Relaxed structures: Y5Ir2Pb

One point defect at a time was put into Y5Ir2Pb: Y vacancy (site 2 of 3); Ir vacancy (site 2 of 2). The perfect cell has 32 atoms. Its lattice was held, and the atoms relaxed.

Y5Ir2Pb (Fmmm), relaxed in r2SCAN:
{"group": "Fmmm", "cell": {"a": 11.012, "b": 11.013, "c": 13.616}, "sites": [["Ir", "8g", 0.1395, 0, 0.5], ["Ir", "8h", 0, 0.1398, 0], ["Pb", "8f", 0.25, 0.25, 0.25], ["Y", "8e", 0.25, 0.25, 0], ["Y", "16m", 0, 0.1583, 0.3673], ["Y", "16n", 0.1584, 0, 0.1326]]}

A neutral Y vacancy (site 2 of 3) in Y5Ir2Pb (Fmmm), 32-atom cell, relaxed in r2SCAN:
31
Lattice="3.8936 3.8936 -6.8078 3.8936 3.8936 6.8078 7.7868 -7.7868 0" pbc="T T T"
Y 7.352 0.219 -6.52
Y 4.112 3.458 -6.52
Y 10.36 -1.32 -4.99
Pb 11.602 -3.904 -3.383
Pb 7.776 -0.078 -3.383
Y 6.456 2.562 -2.034
Y 13 -1.202 -1.797
Y 10.478 1.32 -1.797
Y 8.95 -2.73 -1.733
Y 5.171 -1.31 -1.741
Y 2.584 1.277 -1.741
Ir 2.935 -0.959 -0.155
Ir 8.764 2.802 -0.224
Ir 6.695 4.87 -0.224
Ir 10.576 -1.104 -0.04
Y 7.791 0.06 -0.043
Ir 12.724 1.044 0.028
Y 3.953 3.897 -0.043
Ir 8.86 -4.993 0.09
Ir 6.687 -2.82 0.09
Ir 5.074 1.18 0.062
Y 12.87 -1.226 1.743
Y 10.454 1.19 1.743
Y 6.762 2.868 1.745
Y 9.046 -2.635 1.797
Y 5.201 -1.18 1.833
Y 2.714 1.307 1.833
Pb 11.723 -3.823 3.418
Pb 7.857 0.043 3.418
Y 5.15 1.256 4.773
Y 10.376 -1.304 5.176

A neutral Y vacancy (site 2 of 3) in Y5Ir2Pb (Fmmm), 32-atom cell, relaxed in PBEsol:
31
Lattice="3.8492 3.8492 -6.7416 3.8492 3.8492 6.7416 7.697 -7.697 0" pbc="T T T"
Y 7.344 0.178 -6.501
Y 4.027 3.495 -6.501
Y 10.25 -1.295 -4.935
Pb 11.481 -3.871 -3.361
Pb 7.675 -0.064 -3.361
Y 6.393 2.544 -1.989
Y 12.833 -1.193 -1.799
Y 10.352 1.288 -1.799
Y 8.845 -2.7 -1.736
Y 5.108 -1.274 -1.734
Y 2.575 1.26 -1.734
Ir 8.678 2.766 -0.206
Ir 6.615 4.829 -0.206
Ir 2.889 -0.959 -0.132
Ir 10.454 -1.092 -0.044
Y 7.701 0.053 -0.033
Ir 12.576 1.031 0.022
Y 3.902 3.853 -0.033
Ir 8.751 -4.937 0.084
Ir 6.609 -2.794 0.084
Ir 5.01 1.162 0.072
Y 12.726 -1.216 1.736
Y 10.33 1.181 1.736
Y 8.94 -2.606 1.793
Y 5.131 -1.178 1.823
Y 2.671 1.283 1.823
Y 6.686 2.838 1.753
Pb 11.588 -3.785 3.393
Pb 7.761 0.043 3.393
Y 5.089 1.24 4.76
Y 10.262 -1.283 5.1

A neutral Ir vacancy (site 2 of 2) in Y5Ir2Pb (Fmmm), 32-atom cell, relaxed in r2SCAN:
{"group": "Cmm2", "cell": {"a": 11.013, "b": 13.616, "c": 11.012}, "sites": [["Ir", "2a", 0, 0, 0.1113], ["Ir", "2a", 0, 0, 0.3906], ["Ir", "2b", 0, 0.5, 0.8818], ["Ir", "4d", 0.1415, 0.5, 0.2564], ["Ir", "4d", 0.1416, 0, 0.7493], ["Pb", "4c", 0.25, 0.25, 0.0003], ["Pb", "4c", 0.25, 0.25, 0.5047], ["Y", "4d", 0.2399, 0, 0.4962], ["Y", "4d", 0.2453, 0, 0], ["Y", "4e", 0, 0.1335, 0.9083], ["Y", "4e", 0, 0.1346, 0.5939], ["Y", "4e", 0, 0.3651, 0.3974], ["Y", "4e", 0, 0.3697, 0.088], ["Y", "8f", 0.1581, 0.1353, 0.2482], ["Y", "8f", 0.1621, 0.3663, 0.7558]]}

A neutral Ir vacancy (site 2 of 2) in Y5Ir2Pb (Fmmm), 32-atom cell, relaxed in PBEsol:
{"group": "Cmm2", "cell": {"a": 10.887, "b": 13.483, "c": 10.885}, "sites": [["Ir", "2a", 0, 0, 0.1123], ["Ir", "2a", 0, 0, 0.3896], ["Ir", "2b", 0, 0.5, 0.881], ["Ir", "4d", 0.14, 0.5, 0.2564], ["Ir", "4d", 0.1404, 0, 0.7492], ["Pb", "4c", 0.25, 0.25, 0.0004], ["Pb", "4c", 0.25, 0.25, 0.5045], ["Y", "4d", 0.2411, 0, 0.4967], ["Y", "4d", 0.2457, 0, 0], ["Y", "4e", 0, 0.1338, 0.9089], ["Y", "4e", 0, 0.1348, 0.593], ["Y", "4e", 0, 0.3641, 0.3989], ["Y", "4e", 0, 0.3694, 0.0875], ["Y", "8f", 0.1588, 0.1354, 0.2484], ["Y", "8f", 0.1621, 0.366, 0.7553]]}
